Relaxed structures: I4/mcm Fe2B(101) on Imm2 Cu2GeTe3(010)

3 cells of Fe2B(101) on 2 of Cu2GeTe3(010), with [1-1-1] along [100]; the film is strained by +5.0% and −4.7% in the plane and −0.1% along its normal. The learned potential PET-MAD placed the film on the substrate, for up to three pairs of terminations. DFT then relaxed up to 6 Å on each side of the interface, with the rest of the substrate held and the rest of the film rigid, and the same atoms of each slab alone.

The interface (21 B, 8 Cu, 42 Fe, 4 Ge and 12 Te atoms), relaxed in r2SCAN+rVV10:
87
Lattice="4.2799 0 0 0 11.7723 0 0 0 35.84" pbc="T T F"
Te 2.133 4.366 6.504
Te 2.133 10.252 6.504
Cu 4.275 5.487 7.184
Cu 4.275 11.373 7.184
Te 4.277 1.495 8.804
Ge 2.137 3.132 8.758
Te 4.277 7.381 8.804
Ge 2.137 9.018 8.758
Cu 0.002 0.016 10.884
Cu 0.002 5.902 10.884
Te 2.141 4.535 10.96
Te 2.141 10.421 10.96
Te 4.247 1.571 12.922
Te 4.26 7.455 12.861
Cu 2.123 8.775 12.902
Cu 2.106 2.957 13.027
Te 2.122 10.209 15.043
Ge 4.245 6.1 15.082
Ge 4.279 0.156 15.155
Te 2.057 4.403 15.227
Te 3.834 2.104 17.291
Te 3.845 7.538 17.351
Cu 2.327 9.634 17.502
Cu 1.687 3.974 17.915
Fe 1.667 1.644 18.997
Fe 3.194 5.699 19.056
Fe 0.269 9.646 19.069
B 0.995 5.209 19.441
B 3.8 1.214 19.453
Fe 1.136 7.287 19.495
B 2.388 9.151 19.483
Fe 3.955 3.404 19.586
Fe 2.521 11.202 19.564
Fe 1.885 3.789 20.649
Fe 3.305 7.725 20.675
Fe 0.439 11.634 20.671
B 0.557 1.968 20.827
B 2.009 5.914 20.853
B 3.432 9.833 20.882
Fe 2.696 1.528 21.206
Fe 4.151 5.445 21.23
Fe 1.278 9.366 21.237
Fe 4.033 3.337 22.277
Fe 1.175 7.27 22.282
Fe 2.594 11.201 22.287
B 1.895 2.889 22.628
B 3.319 6.809 22.633
B 0.453 10.732 22.629
Fe 0.613 1.054 22.811
Fe 2.048 4.975 22.808
Fe 3.465 8.897 22.825
Fe 2.814 1.514 23.919
Fe 4.244 5.433 23.916
Fe 1.386 9.364 23.922
B 3.011 3.635 24.185
B 0.157 7.559 24.185
B 1.584 11.483 24.185
Fe 0.828 3.116 24.454
Fe 2.254 7.04 24.454
Fe 3.681 10.965 24.454
Fe 0.654 1.031 25.538
Fe 2.08 4.955 25.538
Fe 3.507 8.879 25.538
B 2.751 0.513 25.807
B 4.177 4.437 25.807
B 1.324 8.361 25.807
Fe 2.947 2.608 26.076
Fe 0.094 6.532 26.076
Fe 1.521 10.456 26.076
Fe 0.867 3.144 27.16
Fe 2.294 7.068 27.16
Fe 3.721 10.992 27.16
B 3.917 1.315 27.429
B 1.064 5.239 27.429
B 2.491 9.163 27.429
Fe 1.734 0.797 27.698
Fe 3.161 4.721 27.698
Fe 0.308 8.645 27.698
Fe 2.987 2.635 28.782
Fe 0.134 6.559 28.782
Fe 1.561 10.483 28.782
B 0.804 2.117 29.051
B 2.231 6.041 29.051
B 3.657 9.965 29.051
Fe 3.854 0.288 29.32
Fe 1.001 4.212 29.32
Fe 2.427 8.136 29.32

The strained slab of I4/mcm Fe2B(101) alone (21 B and 42 Fe atoms), relaxed in r2SCAN+rVV10:
63
Lattice="4.2799 0 0 0 11.7723 0 0 0 24" pbc="T T F"
Fe 1.726 1.758 6.899
Fe 3.153 5.682 6.899
Fe 0.299 9.606 6.899
B 3.829 1.275 7.25
B 0.975 5.199 7.25
B 2.402 9.123 7.25
Fe 3.965 3.335 7.36
Fe 1.111 7.259 7.36
Fe 2.538 11.183 7.36
Fe 1.862 3.782 8.447
Fe 3.288 7.706 8.447
Fe 0.435 11.63 8.447
B 0.562 1.975 8.691
B 1.988 5.899 8.691
B 3.415 9.823 8.691
Fe 2.698 1.503 9.047
Fe 4.124 5.427 9.047
Fe 1.271 9.351 9.047
Fe 4.003 3.336 10.106
Fe 1.149 7.26 10.106
Fe 2.576 11.184 10.106
B 1.857 2.872 10.428
B 3.284 6.796 10.428
B 0.43 10.72 10.428
Fe 0.593 1.036 10.629
Fe 2.019 4.96 10.629
Fe 3.446 8.884 10.629
Fe 2.79 1.508 11.737
Fe 4.217 5.432 11.737
Fe 1.364 9.356 11.737
B 2.99 3.627 12
B 0.136 7.551 12
B 1.563 11.475 12
Fe 0.806 3.109 12.269
Fe 2.233 7.033 12.269
Fe 3.66 10.957 12.269
Fe 0.633 1.023 13.353
Fe 2.059 4.947 13.353
Fe 3.486 8.871 13.353
B 2.73 0.505 13.622
B 4.156 4.429 13.622
B 1.303 8.353 13.622
Fe 2.926 2.6 13.891
Fe 0.073 6.524 13.891
Fe 1.5 10.448 13.891
Fe 0.846 3.136 14.975
Fe 2.273 7.06 14.975
Fe 3.7 10.984 14.975
B 3.896 1.307 15.244
B 1.043 5.231 15.244
B 2.47 9.155 15.244
Fe 1.713 0.789 15.513
Fe 3.14 4.713 15.513
Fe 0.287 8.637 15.513
Fe 2.966 2.628 16.597
Fe 0.113 6.552 16.597
Fe 1.54 10.476 16.597
B 0.783 2.11 16.866
B 2.21 6.034 16.866
B 3.636 9.958 16.866
Fe 3.833 0.281 17.135
Fe 0.98 4.205 17.135
Fe 2.406 8.129 17.135
